Relaxed structures from a DFT study of gaseous Mo(CO)4(NMe3); name: tetracarbonyl(trimethylamine)molybdenum

They can include metastable forms and fragments. An ion may have rearranged or come apart. Learned potentials proposed many of the starting structures.

The neutral form of Mo(CO)4(NMe3) (7 C, 9 H, 1 Mo, 1 N and 4 O atoms, singlet), relaxed in ωB97X-D3(BJ):
22
pbc="F F F"
Mo -0.207 -1.008 -0.879
C -0.309 0.234 -2.493
O -0.302 0.839 -3.468
C 1.619 -1.338 -1.376
O 2.727 -1.521 -1.659
C -0.743 -2.444 -2.112
O -1.058 -3.287 -2.835
C 0.022 -2.477 0.516
O 0.216 -3.374 1.205
C 0.612 0.36 1.895
N -0.099 0.719 0.657
C 0.483 1.956 0.111
C -1.533 0.903 0.927
H 0.585 1.194 2.621
H 1.657 0.122 1.656
H 0.148 -0.525 2.349
H 1.525 1.767 -0.181
H -0.076 2.271 -0.779
H 0.455 2.769 0.86
H -1.715 1.699 1.672
H -2.05 1.176 -0.005
H -1.956 -0.036 1.317

The cation of Mo(CO)4(NMe3) (7 C, 9 H, 1 Mo, 1 N and 4 O atoms, charge +1, doublet), relaxed in ωB97X-D3(BJ):
22
pbc="F F F"
Mo -0.071 -0.897 -0.854
C -0.035 0.469 -2.405
O 0.002 1.158 -3.306
C 1.703 -1.627 -1.518
O 2.696 -2.032 -1.89
C -1.053 -2.206 -2.111
O -1.617 -2.912 -2.794
C -0.085 -2.358 0.605
O -0.082 -3.208 1.356
C 0.708 0.426 1.965
N 0.041 0.711 0.671
C 0.443 2.063 0.21
C -1.424 0.567 0.746
H 0.471 1.21 2.701
H 1.794 0.402 1.804
H 0.384 -0.545 2.356
H 1.51 2.051 -0.05
H -0.138 2.352 -0.673
H 0.273 2.804 1.008
H -1.946 1.535 0.735
H -1.839 0.049 -0.177
H -1.734 -0.012 1.622

The anion of Mo(CO)4(NMe3) (7 C, 9 H, 1 Mo, 1 N and 4 O atoms, charge -1, doublet), relaxed in ωB97X-D3(BJ):
22
pbc="F F F"
Mo -0.198 -1.096 -0.961
C -0.619 0.203 -2.449
O -0.84 0.918 -3.349
C 1.702 -1.168 -1.227
O 2.861 -1.232 -1.41
C -0.38 -2.544 -2.246
O -0.463 -3.414 -3.023
C -0.302 -2.472 0.516
O -0.337 -3.31 1.332
C 0.647 0.274 1.81
N -0.125 0.69 0.633
C 0.517 1.864 0.031
C -1.497 1.022 1.03
H 0.724 1.101 2.548
H 1.653 -0.03 1.493
H 0.163 -0.588 2.284
H 1.523 1.59 -0.313
H -0.062 2.197 -0.839
H 0.589 2.697 0.763
H -1.514 1.849 1.773
H -2.069 1.317 0.141
H -1.974 0.132 1.463

The neutral form of Mo(CO)3(NMe3) (6 C, 9 H, 1 Mo, 1 N and 3 O atoms, singlet), relaxed in ωB97X-D3(BJ):
20
pbc="F F F"
Mo -0.636 1.043 -0.816
C -1.602 2.373 -1.876
O -2.163 3.167 -2.503
C 0.329 2.496 -0.058
O 0.945 3.37 0.4
C 0.675 1.044 -2.193
O 1.499 1.049 -3.014
C 1.431 -0.766 0.755
N -0.015 -0.722 0.488
C -0.449 -1.922 -0.241
C -0.774 -0.568 1.737
H 1.69 -1.634 1.391
H 1.733 0.162 1.257
H 1.972 -0.833 -0.198
H -1.518 -1.835 -0.502
H -0.32 -2.839 0.364
H 0.135 -2.017 -1.167
H -0.655 -1.445 2.4
H -1.848 -0.456 1.511
H -0.428 0.332 2.265

The cation of Mo(CO)3(NMe3) (6 C, 9 H, 1 Mo, 1 N and 3 O atoms, charge +1, doublet), relaxed in ωB97X-D3(BJ):
20
pbc="F F F"
Mo -0.639 0.849 -0.673
C -2.049 1.951 -1.723
O -2.817 2.551 -2.301
C 0.174 2.538 -0.072
O 0.688 3.505 0.247
C 0.63 1.117 -2.15
O 1.4 1.297 -2.972
C 1.643 -0.956 0.925
N 0.25 -0.705 0.517
C -0.315 -1.73 -0.375
C -0.665 -0.42 1.634
H 1.719 -1.87 1.535
H 2.004 -0.095 1.502
H 2.262 -1.061 0.024
H -1.206 -1.319 -0.928
H -0.704 -2.603 0.173
H 0.43 -2.047 -1.114
H -1.023 -1.335 2.134
H -1.596 0.086 1.255
H -0.185 0.245 2.362

The anion of Mo(CO)3(NMe3) (6 C, 9 H, 1 Mo, 1 N and 3 O atoms, charge -1, doublet), relaxed in ωB97X-D3(BJ):
20
pbc="F F F"
Mo -0.76 1.103 -0.865
C -1.568 2.503 -1.948
O -1.984 3.373 -2.608
C 0.344 2.409 -0.041
O 1.03 3.219 0.474
C 0.657 0.978 -2.122
O 1.538 0.896 -2.903
C 1.362 -0.66 0.684
N -0.091 -0.713 0.476
C -0.449 -1.957 -0.211
C -0.78 -0.629 1.768
H 1.703 -1.51 1.311
H 1.627 0.287 1.172
H 1.871 -0.692 -0.288
H -1.535 -1.977 -0.381
H -0.147 -2.847 0.382
H 0.056 -1.987 -1.188
H -0.486 -1.467 2.437
H -1.866 -0.652 1.6
H -0.524 0.325 2.252
